Relaxed structures from a DFT study of Ni substituting for Al at the Σ5 (310)[001] symmetric tilt grain boundary in CsCl-type RuAl

They can include metastable forms and reference structures, such as a clean host or a free molecule. Learned potentials proposed many of the starting structures, and made any amorphous part.

A periodic cell (Al77NiRu78, net moment 0.8 μB), relaxed in r2SCAN with the first 24 atoms held:
156
Lattice="8.9491 0 0 0 9.4332 0 0 0 25.0331" pbc="T T T"
Ru 1.492 8.683 0.612
Ru 4.475 8.683 0.612
Ru 7.458 8.683 0.612
Al 0 4.099 0.861
Al 2.983 4.099 0.861
Al 5.966 4.099 0.861
Ru 1.492 5.923 1.692
Ru 4.475 5.923 1.692
Ru 7.458 5.923 1.692
Al 0 0.98 1.961
Al 2.983 0.98 1.961
Al 5.966 0.98 1.961
Al 0 8.631 23.527
Al 2.983 8.631 23.527
Al 5.966 8.631 23.527
Ru 1.492 3.82 23.87
Ru 4.475 3.82 23.87
Ru 7.458 3.82 23.87
Al 0 1.786 24.472
Al 2.983 1.786 24.472
Al 5.966 1.786 24.472
Ru 0 6.539 24.729
Ru 2.983 6.539 24.729
Ru 5.966 6.539 24.729
Ru 1.491 2.958 2.545
Ru 4.474 2.957 2.547
Ru 7.458 2.958 2.546
Al 0 7.747 2.636
Al 2.983 7.748 2.635
Al 5.966 7.748 2.635
Al 0 4.805 3.628
Al 2.983 4.803 3.626
Al 5.966 4.804 3.626
Ru 1.491 0.098 3.69
Ru 4.475 0.098 3.689
Ru 7.458 0.098 3.69
Al 0.001 2.025 4.542
Al 2.986 2.023 4.544
Al 5.964 2.022 4.544
Ru 1.493 6.713 4.493
Ru 4.475 6.71 4.49
Ru 7.456 6.713 4.493
Ru 1.494 3.861 5.495
Ru 4.476 3.863 5.496
Ru 7.456 3.861 5.495
Al 0.001 8.542 5.555
Al 2.984 8.543 5.555
Al 5.967 8.543 5.555
Ru 1.494 1.028 6.438
Ru 4.476 1.024 6.444
Ru 7.458 1.028 6.438
Al 0.001 5.781 6.37
Al 2.983 5.787 6.373
Al 5.968 5.787 6.373
Al 0.002 2.869 7.395
Al 2.987 2.865 7.402
Al 5.965 2.865 7.402
Ru 1.491 7.611 7.424
Ru 4.476 7.613 7.416
Ru 7.46 7.612 7.424
Ru 1.497 4.8 8.236
Ru 4.477 4.808 8.24
Ru 7.456 4.8 8.236
Al 0.003 0.101 8.309
Al 2.98 0.093 8.323
Al 5.972 0.093 8.322
Al 0.002 6.567 9.304
Al 2.988 6.596 9.296
Al 5.964 6.595 9.296
Ru 1.488 1.954 9.374
Ru 4.477 1.96 9.374
Ru 7.467 1.954 9.373
Al 0.002 3.919 10.001
Al 2.988 3.932 10.007
Al 5.966 3.932 10.007
Ru 1.456 8.427 10.198
Ru 7.497 8.427 10.195
Ru 4.477 8.459 10.21
Al 2.968 0.772 11.029
Al 5.987 0.772 11.029
Al 0.002 0.738 11.078
Ru 1.479 5.606 11.305
Ru 7.475 5.606 11.304
Ru 4.477 5.617 11.35
Al 2.935 7.626 11.968
Al 6.02 7.626 11.967
Ru 0.002 2.906 12.211
Ru 2.967 2.907 12.202
Ru 5.986 2.907 12.201
Ni 0 7.676 12.186
Ru 4.478 0.782 13.136
Ru 1.496 0.826 13.155
Ru 7.46 0.826 13.156
Al 0.002 5.423 13.34
Al 2.967 5.344 13.36
Al 5.988 5.345 13.359
Ru 1.48 3.549 14.201
Ru 4.477 3.537 14.192
Ru 7.473 3.549 14.201
Al 0.003 8.471 14.402
Al 2.984 8.487 14.468
Al 5.97 8.487 14.468
Ru 4.478 6.502 15.025
Al 2.983 1.716 15.149
Al 5.971 1.716 15.15
Ru 1.492 6.504 15.051
Ru 7.463 6.504 15.051
Al 0.002 1.712 15.158
Al 0.002 4.654 16.126
Al 2.988 4.653 16.123
Al 5.966 4.653 16.123
Ru 1.484 9.348 16.188
Ru 7.47 9.348 16.188
Ru 4.477 9.354 16.197
Ru 1.493 2.743 16.999
Ru 4.477 2.741 16.997
Ru 7.46 2.743 17
Al 0.002 7.422 17.039
Al 2.986 7.421 17.038
Al 5.968 7.421 17.038
Ru 1.495 5.579 17.995
Ru 4.477 5.58 17.994
Ru 7.458 5.579 17.995
Al 0.002 0.899 18.058
Al 2.981 0.897 18.052
Al 5.972 0.898 18.052
Al 0.001 3.658 18.884
Al 2.985 3.656 18.882
Al 5.966 3.656 18.882
Ru 1.492 8.406 18.937
Ru 4.476 8.406 18.936
Ru 7.459 8.406 18.937
Ru 1.493 1.822 19.921
Ru 4.475 1.82 19.918
Ru 7.458 1.822 19.921
Al 0.001 6.553 19.9
Al 2.983 6.554 19.9
Al 5.967 6.554 19.9
Ru 1.492 4.618 20.755
Ru 4.475 4.619 20.753
Ru 7.458 4.618 20.755
Al 0.001 9.328 20.812
Al 2.984 9.328 20.812
Al 5.967 9.328 20.812
Al 0.001 2.832 21.814
Al 2.985 2.832 21.813
Al 5.965 2.832 21.813
Ru 1.492 7.456 21.862
Ru 4.475 7.456 21.861
Ru 7.458 7.456 21.862
Al 0 5.493 22.529
Al 2.984 5.493 22.528
Al 5.966 5.494 22.528
Ru 1.492 0.956 22.696
Ru 4.475 0.956 22.696
Ru 7.458 0.956 22.696

A periodic cell (Al77NiRu78, net moment 0.5 μB), relaxed in r2SCAN with the first 24 atoms held:
156
Lattice="8.9491 0 0 0 9.4332 0 0 0 25.0331" pbc="T T T"
Ru 1.492 8.683 0.612
Ru 4.475 8.683 0.612
Ru 7.458 8.683 0.612
Al 0 4.099 0.861
Al 2.983 4.099 0.861
Al 5.966 4.099 0.861
Ru 1.492 5.923 1.692
Ru 4.475 5.923 1.692
Ru 7.458 5.923 1.692
Al 0 0.98 1.961
Al 2.983 0.98 1.961
Al 5.966 0.98 1.961
Al 0 8.631 23.527
Al 2.983 8.631 23.527
Al 5.966 8.631 23.527
Ru 1.492 3.82 23.87
Ru 4.475 3.82 23.87
Ru 7.458 3.82 23.87
Al 0 1.786 24.472
Al 2.983 1.786 24.472
Al 5.966 1.786 24.472
Ru 0 6.539 24.729
Ru 2.983 6.539 24.729
Ru 5.966 6.539 24.729
Ru 1.492 2.962 2.548
Ru 4.475 2.962 2.548
Ru 7.458 2.962 2.548
Al 0 7.752 2.635
Al 2.983 7.752 2.635
Al 5.966 7.752 2.635
Al 0 4.814 3.625
Al 2.984 4.814 3.625
Al 5.966 4.814 3.625
Ru 1.492 0.106 3.69
Ru 4.475 0.107 3.69
Ru 7.457 0.106 3.69
Al 0.001 2.037 4.542
Al 2.985 2.037 4.543
Al 5.966 2.036 4.543
Ru 1.491 6.723 4.492
Ru 4.475 6.723 4.492
Ru 7.458 6.723 4.492
Ru 1.493 3.881 5.494
Ru 4.476 3.881 5.495
Ru 7.458 3.881 5.494
Al 0.001 8.562 5.554
Al 2.983 8.561 5.555
Al 5.967 8.561 5.555
Ru 4.476 1.05 6.44
Ru 1.494 1.051 6.436
Ru 7.458 1.051 6.436
Al 0.001 5.804 6.375
Al 2.985 5.805 6.377
Al 5.967 5.805 6.377
Al 0.002 2.902 7.394
Al 2.988 2.904 7.398
Al 5.965 2.904 7.398
Ru 1.491 7.635 7.419
Ru 4.476 7.637 7.418
Ru 7.461 7.635 7.419
Ru 1.492 4.84 8.247
Ru 7.462 4.84 8.247
Al 0.002 0.125 8.311
Al 2.98 0.126 8.314
Al 5.974 0.126 8.314
Ru 4.477 4.842 8.252
Al 0.002 6.626 9.327
Al 2.98 6.627 9.31
Al 5.973 6.627 9.31
Ru 1.494 2.001 9.352
Ru 4.478 2.003 9.366
Ru 7.46 2.001 9.352
Al 0.003 3.961 10.019
Al 2.982 3.967 10.024
Al 5.973 3.967 10.024
Ru 1.482 8.493 10.207
Ru 4.477 8.501 10.186
Ru 7.472 8.493 10.207
Al 0.003 0.833 11.013
Al 2.979 0.818 11.019
Al 5.977 0.818 11.019
Ru 1.486 5.635 11.355
Ru 4.477 5.638 11.356
Ru 7.468 5.635 11.357
Al 2.99 7.666 11.959
Al 5.964 7.666 11.959
Al 0.003 7.748 12.106
Ru 0.001 2.926 12.221
Ru 3 2.913 12.218
Ru 5.949 2.913 12.218
Ru 4.477 0.744 13.132
Ru 1.487 0.773 13.121
Ru 7.467 0.773 13.121
Al 0.003 5.358 13.385
Al 2.97 5.353 13.387
Al 5.982 5.353 13.387
Ru 1.495 3.517 14.223
Ru 4.476 3.516 14.221
Ru 7.457 3.517 14.223
Ni 0.002 8.413 14.372
Al 2.936 8.449 14.47
Al 6.017 8.449 14.47
Al 0.002 1.648 15.103
Al 2.979 1.668 15.14
Al 5.974 1.668 15.14
Ru 1.474 6.47 15.089
Ru 4.476 6.485 15.052
Ru 7.48 6.47 15.088
Al 0.002 4.603 16.146
Al 2.993 4.618 16.143
Al 5.96 4.618 16.143
Ru 1.448 9.31 16.193
Ru 4.477 9.318 16.184
Ru 7.505 9.31 16.193
Ru 1.493 2.687 16.995
Ru 4.477 2.703 16.994
Ru 7.46 2.686 16.995
Al 0.002 7.38 17.047
Al 2.987 7.397 17.052
Al 5.965 7.396 17.051
Ru 1.495 5.543 18.001
Ru 7.457 5.543 18.001
Ru 4.476 5.553 18.005
Al 0.002 0.876 18.079
Al 2.989 0.867 18.057
Al 5.962 0.866 18.057
Al 0.001 3.626 18.882
Al 2.986 3.627 18.881
Al 5.965 3.627 18.881
Ru 1.492 8.385 18.931
Ru 4.475 8.383 18.942
Ru 7.458 8.385 18.931
Ru 1.496 1.803 19.925
Ru 4.475 1.801 19.922
Ru 7.454 1.803 19.925
Al 0 6.534 19.905
Al 2.982 6.537 19.904
Al 5.968 6.537 19.904
Ru 1.492 4.603 20.755
Ru 4.475 4.604 20.755
Ru 7.457 4.603 20.755
Al 0 9.313 20.811
Al 2.984 9.312 20.813
Al 5.966 9.312 20.813
Al 0 2.823 21.813
Al 2.984 2.824 21.815
Al 5.965 2.824 21.815
Ru 1.491 7.448 21.861
Ru 4.475 7.446 21.866
Ru 7.458 7.448 21.861
Al 0 5.486 22.528
Al 2.982 5.486 22.529
Al 5.967 5.486 22.529
Ru 1.492 0.952 22.697
Ru 4.475 0.952 22.698
Ru 7.458 0.952 22.697

A periodic cell (Al77NiRu78), relaxed in r2SCAN with the first 24 atoms held:
156
Lattice="8.9491 0 0 0 9.4332 0 0 0 25.0331" pbc="T T T"
Ru 1.492 8.683 0.612
Ru 4.475 8.683 0.612
Ru 7.458 8.683 0.612
Al 0 4.099 0.861
Al 2.983 4.099 0.861
Al 5.966 4.099 0.861
Ru 1.492 5.923 1.692
Ru 4.475 5.923 1.692
Ru 7.458 5.923 1.692
Al 0 0.98 1.961
Al 2.983 0.98 1.961
Al 5.966 0.98 1.961
Al 0 8.631 23.527
Al 2.983 8.631 23.527
Al 5.966 8.631 23.527
Ru 1.492 3.82 23.87
Ru 4.475 3.82 23.87
Ru 7.458 3.82 23.87
Al 0 1.786 24.472
Al 2.983 1.786 24.472
Al 5.966 1.786 24.472
Ru 0 6.539 24.729
Ru 2.983 6.539 24.729
Ru 5.966 6.539 24.729
Ru 1.492 2.956 2.539
Ru 4.475 2.958 2.543
Ru 7.457 2.956 2.539
Al 0 7.749 2.632
Al 2.983 7.749 2.632
Al 5.967 7.749 2.632
Al 0 4.805 3.619
Al 2.984 4.807 3.619
Al 5.966 4.806 3.619
Ru 1.492 0.1 3.686
Ru 4.475 0.099 3.686
Ru 7.458 0.1 3.686
Al 0.001 2.025 4.537
Al 2.985 2.025 4.539
Al 5.965 2.025 4.539
Ru 1.491 6.712 4.486
Ru 4.475 6.713 4.485
Ru 7.459 6.712 4.486
Ru 1.494 3.865 5.482
Ru 4.476 3.867 5.487
Ru 7.457 3.865 5.482
Al 0.001 8.548 5.548
Al 2.985 8.547 5.548
Al 5.966 8.547 5.548
Ru 1.494 1.033 6.431
Ru 4.476 1.031 6.434
Ru 7.459 1.033 6.431
Al 0.002 5.787 6.367
Al 2.985 5.789 6.365
Al 5.966 5.789 6.365
Al 0.002 2.88 7.382
Al 2.987 2.878 7.387
Al 5.966 2.878 7.387
Ru 1.494 7.62 7.408
Ru 4.476 7.616 7.412
Ru 7.459 7.619 7.408
Ru 1.5 4.811 8.225
Ru 4.477 4.816 8.235
Ru 7.455 4.811 8.225
Al 0.002 0.104 8.311
Al 2.982 0.1 8.31
Al 5.972 0.101 8.31
Ru 1.499 1.968 9.347
Ru 7.456 1.968 9.347
Al 0.002 6.598 9.275
Al 2.984 6.601 9.293
Al 5.969 6.601 9.293
Ru 4.477 1.968 9.353
Al 0.003 3.908 9.987
Al 2.991 3.933 10.002
Al 5.963 3.933 10.002
Ru 1.484 8.476 10.202
Ru 4.478 8.475 10.192
Ru 7.47 8.475 10.203
Al 0.003 0.817 11.047
Al 2.983 0.805 11.035
Al 5.972 0.805 11.035
Ru 1.472 5.577 11.26
Ru 7.482 5.577 11.259
Ru 4.477 5.582 11.377
Al 2.976 7.61 11.936
Al 5.978 7.61 11.936
Al 0.003 7.542 11.979
Ru 2.958 2.935 12.22
Ru 5.995 2.936 12.22
Ru 0.001 2.958 12.27
Ru 4.478 0.806 13.145
Ru 1.5 0.779 13.157
Ru 7.456 0.778 13.157
Ni 0.001 5.433 13.326
Al 2.881 5.357 13.368
Al 6.074 5.357 13.369
Ru 1.435 3.553 14.236
Ru 4.477 3.562 14.192
Ru 7.518 3.552 14.238
Al 0.002 8.446 14.467
Al 2.972 8.444 14.462
Al 5.982 8.444 14.462
Ru 4.477 6.473 15.02
Al 2.992 1.709 15.138
Al 5.961 1.708 15.138
Ru 1.466 6.469 15.119
Ru 7.488 6.47 15.12
Al 0.003 1.674 15.164
Al 2.995 4.643 16.148
Al 5.959 4.644 16.148
Al 0.002 4.638 16.164
Ru 1.499 9.333 16.202
Ru 4.477 9.339 16.181
Ru 7.455 9.333 16.202
Ru 1.498 2.726 16.998
Ru 4.477 2.729 16.998
Ru 7.455 2.726 16.998
Al 0.002 7.421 17.079
Al 3 7.415 17.056
Al 5.953 7.415 17.056
Ru 1.499 5.571 18.018
Ru 4.476 5.57 18.011
Ru 7.454 5.571 18.019
Al 0.002 0.888 18.06
Al 2.99 0.885 18.056
Al 5.962 0.885 18.056
Al 0.001 3.642 18.889
Al 2.985 3.643 18.888
Al 5.966 3.643 18.889
Ru 4.475 8.399 18.948
Ru 1.495 8.402 18.951
Ru 7.456 8.402 18.951
Ru 1.493 1.814 19.922
Ru 4.475 1.815 19.922
Ru 7.458 1.814 19.922
Al 0.001 6.552 19.912
Al 2.985 6.552 19.913
Al 5.965 6.551 19.913
Ru 1.492 4.614 20.759
Ru 4.475 4.614 20.759
Ru 7.457 4.614 20.76
Al 0 9.323 20.818
Al 2.985 9.325 20.819
Al 5.965 9.325 20.819
Al 0 2.829 21.814
Al 2.984 2.828 21.815
Al 5.966 2.828 21.815
Ru 1.491 7.452 21.87
Ru 4.475 7.452 21.87
Ru 7.458 7.451 21.87
Al 0 5.489 22.532
Al 2.983 5.489 22.532
Al 5.966 5.489 22.532
Ru 1.492 0.956 22.699
Ru 4.475 0.955 22.699
Ru 7.458 0.956 22.699

A periodic cell (Al77NiRu78), relaxed in r2SCAN with the first 24 atoms held:
156
Lattice="8.9491 0 0 0 9.4332 0 0 0 25.0331" pbc="T T T"
Ru 1.492 8.683 0.612
Ru 4.475 8.683 0.612
Ru 7.458 8.683 0.612
Al 0 4.099 0.861
Al 2.983 4.099 0.861
Al 5.966 4.099 0.861
Ru 1.492 5.923 1.692
Ru 4.475 5.923 1.692
Ru 7.458 5.923 1.692
Al 0 0.98 1.961
Al 2.983 0.98 1.961
Al 5.966 0.98 1.961
Al 0 8.631 23.527
Al 2.983 8.631 23.527
Al 5.966 8.631 23.527
Ru 1.492 3.82 23.87
Ru 4.475 3.82 23.87
Ru 7.458 3.82 23.87
Al 0 1.786 24.472
Al 2.983 1.786 24.472
Al 5.966 1.786 24.472
Ru 0 6.539 24.729
Ru 2.983 6.539 24.729
Ru 5.966 6.539 24.729
Ru 1.492 2.959 2.543
Ru 4.475 2.959 2.541
Ru 7.458 2.959 2.542
Al 0 7.749 2.639
Al 2.982 7.749 2.636
Al 5.967 7.749 2.636
Al 0 4.812 3.622
Al 2.982 4.811 3.62
Al 5.967 4.811 3.62
Ru 1.493 0.104 3.689
Ru 4.475 0.101 3.687
Ru 7.456 0.104 3.689
Al 0.001 2.031 4.536
Al 2.985 2.031 4.535
Al 5.965 2.031 4.535
Ru 1.494 6.714 4.495
Ru 4.474 6.715 4.492
Ru 7.455 6.714 4.495
Ru 1.493 3.872 5.484
Ru 4.475 3.874 5.481
Ru 7.457 3.871 5.484
Al 0 8.548 5.544
Al 2.981 8.549 5.55
Al 5.969 8.549 5.55
Ru 1.494 1.042 6.431
Ru 4.476 1.04 6.426
Ru 7.458 1.042 6.43
Al 0.001 5.784 6.381
Al 2.98 5.786 6.38
Al 5.971 5.786 6.381
Al 0.001 2.892 7.377
Al 2.998 2.893 7.378
Al 5.953 2.893 7.378
Ru 1.49 7.617 7.417
Ru 4.475 7.621 7.405
Ru 7.461 7.617 7.417
Ru 4.476 4.815 8.246
Al 0.002 0.116 8.284
Al 2.995 0.118 8.29
Al 5.957 0.118 8.29
Ru 1.488 4.798 8.258
Ru 7.464 4.798 8.258
Ru 1.469 1.961 9.337
Ru 7.484 1.961 9.336
Al 0.002 6.586 9.299
Al 2.994 6.597 9.289
Al 5.958 6.597 9.29
Ru 4.477 1.983 9.369
Al 2.979 3.933 10.019
Al 5.973 3.933 10.019
Al 0.002 3.922 10.071
Ru 1.482 8.489 10.139
Ru 7.47 8.488 10.139
Ru 4.476 8.498 10.176
Ni 0.001 0.821 10.997
Al 2.946 0.81 11.019
Al 6.008 0.809 11.019
Ru 1.496 5.647 11.335
Ru 4.476 5.617 11.331
Ru 7.456 5.647 11.337
Al 0.002 7.74 11.945
Al 2.989 7.66 11.936
Al 5.963 7.66 11.936
Ru 3.003 2.904 12.22
Ru 5.948 2.903 12.219
Ru 0.003 2.823 12.283
Ru 4.478 0.714 13.119
Ru 1.441 0.766 13.118
Ru 7.513 0.767 13.118
Al 2.995 5.347 13.37
Al 5.957 5.347 13.369
Al 0.003 5.357 13.357
Ru 1.496 3.531 14.22
Ru 4.476 3.513 14.227
Ru 7.457 3.531 14.219
Al 0.003 8.447 14.485
Al 2.985 8.45 14.47
Al 5.968 8.45 14.47
Al 2.984 1.681 15.14
Al 5.97 1.682 15.141
Ru 1.497 6.475 15.057
Ru 4.477 6.473 15.075
Ru 7.457 6.475 15.055
Al 0.002 1.696 15.173
Al 0.002 4.632 16.143
Al 2.987 4.633 16.148
Al 5.966 4.633 16.147
Ru 1.497 9.335 16.196
Ru 4.477 9.331 16.198
Ru 7.457 9.335 16.196
Ru 1.498 2.724 17.006
Ru 4.476 2.718 17.002
Ru 7.455 2.724 17.006
Al 0.002 7.406 17.053
Al 2.983 7.406 17.055
Al 5.97 7.406 17.055
Ru 1.492 5.565 18.01
Ru 4.476 5.565 18.012
Ru 7.46 5.565 18.01
Al 0.002 0.885 18.061
Al 2.984 0.883 18.063
Al 5.968 0.883 18.062
Al 0.001 3.641 18.887
Al 2.986 3.641 18.889
Al 5.965 3.641 18.889
Ru 1.492 8.394 18.945
Ru 4.475 8.395 18.945
Ru 7.459 8.394 18.945
Ru 1.492 1.811 19.926
Ru 4.475 1.81 19.926
Ru 7.459 1.811 19.926
Al 0.001 6.546 19.91
Al 2.983 6.547 19.91
Al 5.967 6.547 19.91
Ru 1.492 4.61 20.759
Ru 4.475 4.61 20.76
Ru 7.458 4.61 20.759
Al 0 9.32 20.817
Al 2.983 9.32 20.816
Al 5.967 9.32 20.816
Al 0 2.827 21.816
Al 2.983 2.827 21.816
Al 5.967 2.827 21.816
Ru 1.492 7.45 21.869
Ru 4.475 7.451 21.868
Ru 7.458 7.45 21.869
Al 0 5.488 22.531
Al 2.983 5.489 22.531
Al 5.966 5.489 22.532
Ru 1.492 0.954 22.699
Ru 4.475 0.954 22.699
Ru 7.458 0.954 22.699

A periodic cell (Al77NiRu78, net moment 0.7 μB), relaxed in r2SCAN with the first 24 atoms held:
156
Lattice="8.9491 0 0 0 9.4332 0 0 0 25.0331" pbc="T T T"
Ru 1.492 8.683 0.612
Ru 4.475 8.683 0.612
Ru 7.458 8.683 0.612
Al 0 4.099 0.861
Al 2.983 4.099 0.861
Al 5.966 4.099 0.861
Ru 1.492 5.923 1.692
Ru 4.475 5.923 1.692
Ru 7.458 5.923 1.692
Al 0 0.98 1.961
Al 2.983 0.98 1.961
Al 5.966 0.98 1.961
Al 0 8.631 23.527
Al 2.983 8.631 23.527
Al 5.966 8.631 23.527
Ru 1.492 3.82 23.87
Ru 4.475 3.82 23.87
Ru 7.458 3.82 23.87
Al 0 1.786 24.472
Al 2.983 1.786 24.472
Al 5.966 1.786 24.472
Ru 0 6.539 24.729
Ru 2.983 6.539 24.729
Ru 5.966 6.539 24.729
Ru 1.491 2.961 2.546
Ru 4.475 2.961 2.546
Ru 7.458 2.961 2.546
Al 0 7.751 2.634
Al 2.983 7.751 2.634
Al 5.966 7.751 2.634
Al 0 4.812 3.624
Al 2.983 4.812 3.624
Al 5.967 4.812 3.624
Ru 1.492 0.105 3.688
Ru 4.475 0.105 3.688
Ru 7.458 0.105 3.688
Al 0.001 2.036 4.54
Al 2.984 2.036 4.54
Al 5.967 2.036 4.54
Ru 1.491 6.721 4.49
Ru 4.475 6.72 4.49
Ru 7.458 6.721 4.49
Ru 1.492 3.879 5.493
Ru 4.476 3.879 5.493
Ru 7.459 3.879 5.493
Al 0.001 8.558 5.552
Al 2.984 8.558 5.551
Al 5.966 8.558 5.551
Ru 1.493 1.049 6.433
Ru 4.476 1.049 6.433
Ru 7.459 1.049 6.433
Al 0.001 5.801 6.375
Al 2.984 5.8 6.376
Al 5.967 5.8 6.376
Al 0.002 2.899 7.395
Al 2.985 2.9 7.394
Al 5.968 2.9 7.395
Ru 1.493 7.632 7.415
Ru 4.476 7.633 7.414
Ru 7.458 7.632 7.415
Ru 1.492 4.835 8.249
Ru 4.477 4.835 8.249
Ru 7.461 4.835 8.249
Al 0.002 0.123 8.306
Al 2.984 0.124 8.305
Al 5.97 0.124 8.305
Al 0.002 6.62 9.307
Al 2.985 6.619 9.306
Al 5.968 6.619 9.306
Ru 1.496 1.997 9.356
Ru 4.478 1.994 9.351
Ru 7.459 1.997 9.355
Al 0.003 3.953 10.027
Al 2.986 3.957 10.02
Al 5.969 3.957 10.02
Ru 1.494 8.492 10.191
Ru 4.477 8.492 10.187
Ru 7.461 8.492 10.191
Al 0.003 0.818 11.013
Al 2.985 0.818 11.014
Al 5.971 0.818 11.013
Ru 1.491 5.63 11.351
Ru 4.477 5.626 11.36
Ru 7.462 5.63 11.352
Al 0.003 7.67 11.981
Al 2.987 7.668 11.966
Al 5.967 7.668 11.966
Ru 0.002 2.902 12.236
Ru 2.943 2.911 12.217
Ru 6.006 2.911 12.217
Ru 1.489 0.728 13.13
Ru 4.478 0.726 13.119
Ru 7.466 0.728 13.13
Al 0.003 5.316 13.384
Al 2.971 5.334 13.38
Al 5.981 5.334 13.379
Ru 1.49 3.481 14.249
Ru 4.476 3.513 14.197
Ru 7.463 3.481 14.247
Al 2.983 8.446 14.488
Al 5.97 8.446 14.488
Al 0.002 8.496 14.494
Al 3 1.668 15.134
Al 5.953 1.669 15.134
Ru 1.49 6.478 15.06
Ru 4.477 6.467 15.054
Ru 7.464 6.478 15.058
Ni 0.002 1.666 15.171
Al 0.002 4.633 16.136
Al 2.989 4.617 16.139
Al 5.964 4.617 16.138
Ru 4.477 9.312 16.212
Ru 7.463 9.35 16.215
Ru 1.49 9.35 16.215
Ru 1.468 2.686 16.956
Ru 4.477 2.712 17.007
Ru 7.485 2.685 16.956
Al 0.001 7.395 17.058
Al 2.986 7.383 17.058
Al 5.967 7.382 17.058
Ru 1.495 5.541 18.003
Ru 7.457 5.54 18.002
Ru 4.476 5.551 18.005
Al 0.002 0.87 18.084
Al 2.989 0.883 18.066
Al 5.963 0.883 18.067
Al 0.001 3.627 18.876
Al 2.988 3.632 18.887
Al 5.963 3.632 18.888
Ru 1.496 8.382 18.938
Ru 4.475 8.386 18.948
Ru 7.454 8.382 18.938
Ru 1.496 1.809 19.923
Ru 4.475 1.804 19.929
Ru 7.455 1.808 19.923
Al 0.001 6.538 19.902
Al 2.985 6.536 19.907
Al 5.966 6.536 19.907
Ru 1.49 4.603 20.756
Ru 4.475 4.605 20.761
Ru 7.459 4.603 20.756
Al 0 9.315 20.815
Al 2.983 9.313 20.817
Al 5.967 9.313 20.817
Al 0 2.824 21.815
Al 2.985 2.825 21.818
Al 5.965 2.825 21.818
Ru 1.491 7.449 21.863
Ru 4.475 7.446 21.87
Ru 7.458 7.449 21.863
Al 0 5.488 22.528
Al 2.981 5.487 22.529
Al 5.969 5.487 22.529
Ru 1.492 0.953 22.696
Ru 4.475 0.952 22.7
Ru 7.458 0.953 22.696
